Relaxed structures: R-3 MgPdF6(01-12) on Fm-3m HfO2(110)

2 cells of MgPdF6(01-12) on 3 of HfO2(110), with [2-1-10] along [001]; the film is strained by +3.7% and +0.7% in the plane and −0.1% along its normal. The learned potential PET-MAD placed the film on the substrate, for up to three pairs of terminations. DFT then relaxed up to 6 Å on each side of the interface, with the rest of the substrate held and the rest of the film rigid, and the same atoms of each slab alone.

The interface (72 F, 33 Hf, 12 Mg, 66 O and 12 Pd atoms), relaxed in r2SCAN+rVV10:
195
Lattice="0 5.0379 0 -10.6871 0 0 0 0 56" pbc="T T F"
O -8.905 1.212 7.241
O -5.343 1.212 7.241
O -1.781 1.212 7.241
O -8.905 3.824 7.238
O -5.343 3.824 7.238
O -1.781 3.824 7.238
Hf -7.124 5.034 7.496
Hf -3.561 5.034 7.496
Hf 0.001 5.034 7.496
Hf -8.904 2.517 8.893
Hf -5.342 2.517 8.893
Hf -1.779 2.517 8.893
O -10.686 1.262 9.065
O -7.124 1.262 9.065
O -3.561 1.262 9.065
O -10.685 3.763 9.064
O -7.123 3.763 9.064
O -3.56 3.763 9.064
O -8.905 1.262 10.845
O -5.343 1.262 10.845
O -1.78 1.262 10.845
O -8.905 3.783 10.845
O -5.343 3.783 10.845
O -1.781 3.783 10.845
Hf -7.126 0 10.917
Hf -3.563 0 10.917
Hf -0.001 0 10.917
O -7.125 1.26 12.631
O -3.562 1.26 12.631
O 0 1.26 12.631
Hf -8.906 2.519 12.631
Hf -5.343 2.519 12.631
Hf -1.781 2.519 12.631
O -7.125 3.779 12.631
O -3.562 3.779 12.631
O 0 3.779 12.631
Hf -7.125 0 14.412
Hf -3.562 0 14.412
Hf 0 0 14.412
O -8.906 1.26 14.412
O -5.343 1.26 14.412
O -1.781 1.26 14.412
O -8.906 3.779 14.412
O -5.343 3.779 14.412
O -1.781 3.779 14.412
O -7.125 1.26 16.193
O -3.562 1.26 16.193
O 0 1.26 16.193
Hf -8.906 2.519 16.193
Hf -5.343 2.519 16.193
Hf -1.781 2.519 16.193
O -7.125 3.779 16.193
O -3.562 3.779 16.193
O 0 3.779 16.193
Hf -7.125 0 17.974
Hf -3.562 0 17.974
Hf 0 0 17.974
O -8.906 1.26 17.974
O -5.343 1.26 17.974
O -1.781 1.26 17.974
O -8.906 3.779 17.974
O -5.343 3.779 17.974
O -1.781 3.779 17.974
O -7.125 1.26 19.756
O -3.562 1.26 19.756
O 0 1.26 19.756
Hf -8.906 2.519 19.756
Hf -5.343 2.519 19.756
Hf -1.781 2.519 19.756
O -7.125 3.779 19.756
O -3.562 3.779 19.756
O 0 3.779 19.756
Hf -10.683 0.035 21.498
Hf -7.13 0.035 21.504
Hf -3.564 0.02 21.471
O -8.907 4.029 21.504
O -5.352 4.014 21.516
O -1.775 4.013 21.519
O -8.907 1.509 21.601
O -5.366 1.493 21.57
O -1.76 1.493 21.567
O -3.562 1.059 23.288
O -3.566 3.561 23.31
O -7.117 1.046 23.39
O -0.014 1.044 23.383
O -10.678 3.553 23.377
O -7.138 3.553 23.379
Hf -5.357 2.403 23.507
Hf -1.776 2.405 23.502
Hf -8.905 2.393 23.56
Hf -3.568 4.898 24.886
Hf -7.117 4.891 25.035
Hf -0.007 4.887 25.015
O -5.261 1.163 25.148
O -1.863 1.164 25.146
O -8.917 1.158 25.207
O -8.912 3.764 25.213
O -5.321 3.758 25.162
O -1.81 3.759 25.161
F -6.861 0.126 27.088
F -0.376 0.171 27.097
F -4.399 3.57 28.17
F -1.673 2.986 28.299
F -7.013 2.839 28.423
F -9.639 3.455 28.456
Pd -6.024 4.461 28.823
Pd -0.572 4.478 28.876
Mg -3.312 2.11 28.996
F -2.254 0.453 29.134
F -4.949 1.033 29.091
Mg -8.581 1.938 29.084
F -10.222 0.96 29.444
F -7.605 0.297 29.52
F -5.564 3.82 30.662
F -0.571 3.812 30.682
F -3.095 2.741 30.792
F -8.443 2.766 30.823
F -9.223 0.451 32.032
F -3.875 0.462 32.004
F -6.598 1.134 32.039
F -1.26 1.132 32.021
Pd -2.884 2.011 32.548
Mg -5.55 4.513 32.498
Mg -0.22 4.518 32.516
Pd -8.225 2.01 32.559
F -9.864 2.869 33.054
F -4.52 2.869 33.054
F -7.244 3.582 33.051
F -1.901 3.582 33.051
F -7.999 1.286 34.303
F -2.655 1.286 34.303
F -5.354 0.209 34.356
F -0.011 0.209 34.356
F -6.109 2.952 35.605
F -0.766 2.952 35.605
F -8.834 3.667 35.606
F -3.49 3.667 35.606
Mg -7.795 2.007 36.115
Mg -2.452 2.007 36.115
Pd -10.468 4.526 36.115
Pd -5.124 4.526 36.115
F -6.758 0.35 36.625
F -1.415 0.35 36.625
F -9.483 1.063 36.621
F -4.139 1.063 36.621
F -7.593 2.728 37.926
F -2.249 2.728 37.926
F -10.237 3.805 37.874
F -4.893 3.805 37.874
F -8.348 0.433 39.176
F -3.004 0.433 39.176
F -5.728 1.147 39.177
F -0.385 1.147 39.177
Pd -7.363 2.007 39.686
Pd -2.019 2.007 39.686
Mg -10.034 4.526 39.685
Mg -4.69 4.526 39.685
F -8.997 2.869 40.196
F -3.653 2.869 40.196
F -6.377 3.582 40.192
F -1.034 3.582 40.192
F -7.132 1.286 41.445
F -1.788 1.286 41.445
F -9.831 0.209 41.497
F -4.488 0.209 41.497
F -10.586 2.952 42.746
F -5.242 2.952 42.746
F -7.967 3.667 42.748
F -2.623 3.667 42.748
Pd -9.607 4.524 43.249
Pd -4.263 4.524 43.249
Mg -6.934 2.018 43.292
Mg -1.59 2.018 43.292
F -5.888 0.363 43.785
F -0.545 0.363 43.785
F -8.613 1.042 43.796
F -3.269 1.042 43.796
F -9.392 3.767 44.994
F -4.048 3.767 44.994
F -6.747 2.705 45.135
F -1.403 2.705 45.135
F -7.628 0.501 46.533
F -2.285 0.501 46.533
F -10.293 1.118 46.514
F -4.949 1.118 46.514
Mg -9.275 4.488 46.766
Mg -3.932 4.488 46.766
Pd -6.575 2.048 46.98
Pd -1.232 2.048 46.98
F -5.53 3.599 47.445
F -0.187 3.599 47.445
F -8.186 2.997 47.459
F -2.842 2.997 47.459
F -6.408 1.412 48.721
F -1.064 1.412 48.721

The strained slab of R-3 MgPdF6(01-12) alone (72 F, 12 Mg and 12 Pd atoms), relaxed in r2SCAN+rVV10:
96
Lattice="0 5.0379 0 -10.6871 0 0 0 0 35.84" pbc="T T F"
F -6.084 0.118 7.11
F -0.74 0.118 7.11
F -6.966 2.982 8.395
F -1.623 2.982 8.395
F -9.658 3.583 8.379
F -4.314 3.583 8.379
Pd -5.921 4.53 8.853
Pd -0.578 4.53 8.853
Mg -8.574 2.08 9.05
Mg -3.23 2.08 9.05
F -7.545 0.426 9.301
F -2.201 0.426 9.301
F -10.215 1.043 9.291
F -4.872 1.043 9.29
F -5.738 3.876 10.693
F -0.395 3.876 10.693
F -8.437 2.793 10.829
F -3.094 2.793 10.829
F -9.217 0.494 12.033
F -3.874 0.494 12.033
F -6.604 1.169 12.047
F -1.26 1.169 12.047
Mg -5.556 4.548 12.522
Mg -0.212 4.548 12.522
Pd -8.226 2.046 12.573
Pd -2.882 2.046 12.573
F -9.864 2.903 13.074
F -4.521 2.903 13.074
F -7.245 3.615 13.07
F -1.902 3.615 13.07
F -8 1.319 14.323
F -2.656 1.319 14.323
F -5.355 0.242 14.375
F -0.012 0.242 14.375
F -6.11 2.986 15.624
F -0.767 2.986 15.624
F -8.834 3.7 15.626
F -3.491 3.7 15.626
Mg -7.796 2.04 16.134
Mg -2.453 2.04 16.134
Pd -10.469 4.559 16.135
Pd -5.125 4.559 16.135
F -6.759 0.384 16.644
F -1.416 0.384 16.644
F -9.483 1.096 16.641
F -4.14 1.096 16.641
F -7.594 2.761 17.946
F -2.25 2.761 17.946
F -10.238 3.838 17.894
F -4.894 3.838 17.894
F -8.349 0.467 19.195
F -3.005 0.467 19.195
F -5.729 1.181 19.196
F -0.386 1.181 19.196
Pd -7.363 2.04 19.705
Pd -2.02 2.04 19.705
Mg -10.034 4.559 19.705
Mg -4.691 4.559 19.705
F -8.998 2.903 20.215
F -3.654 2.903 20.215
F -6.378 3.615 20.212
F -1.035 3.615 20.212
F -9.832 0.242 21.517
F -4.489 0.242 21.517
F -7.133 1.319 21.465
F -1.789 1.319 21.465
F -10.587 2.986 22.766
F -5.243 2.986 22.766
F -7.968 3.7 22.767
F -2.624 3.7 22.767
Mg -6.934 2.051 23.312
Mg -1.591 2.051 23.312
Pd -9.608 4.558 23.268
Pd -4.264 4.558 23.268
F -5.889 0.397 23.805
F -0.546 0.397 23.805
F -8.614 1.075 23.815
F -3.27 1.075 23.815
F -9.393 3.8 25.014
F -4.049 3.8 25.014
F -6.748 2.738 25.155
F -1.404 2.738 25.155
F -10.294 1.151 26.534
F -4.95 1.151 26.534
F -7.629 0.534 26.552
F -2.285 0.534 26.552
Mg -9.276 4.521 26.786
Mg -3.932 4.521 26.786
Pd -6.576 2.081 26.999
Pd -1.232 2.081 26.999
F -8.187 3.03 27.479
F -2.843 3.03 27.479
F -5.531 3.632 27.465
F -0.188 3.632 27.465
F -6.409 1.445 28.741
F -1.065 1.445 28.741
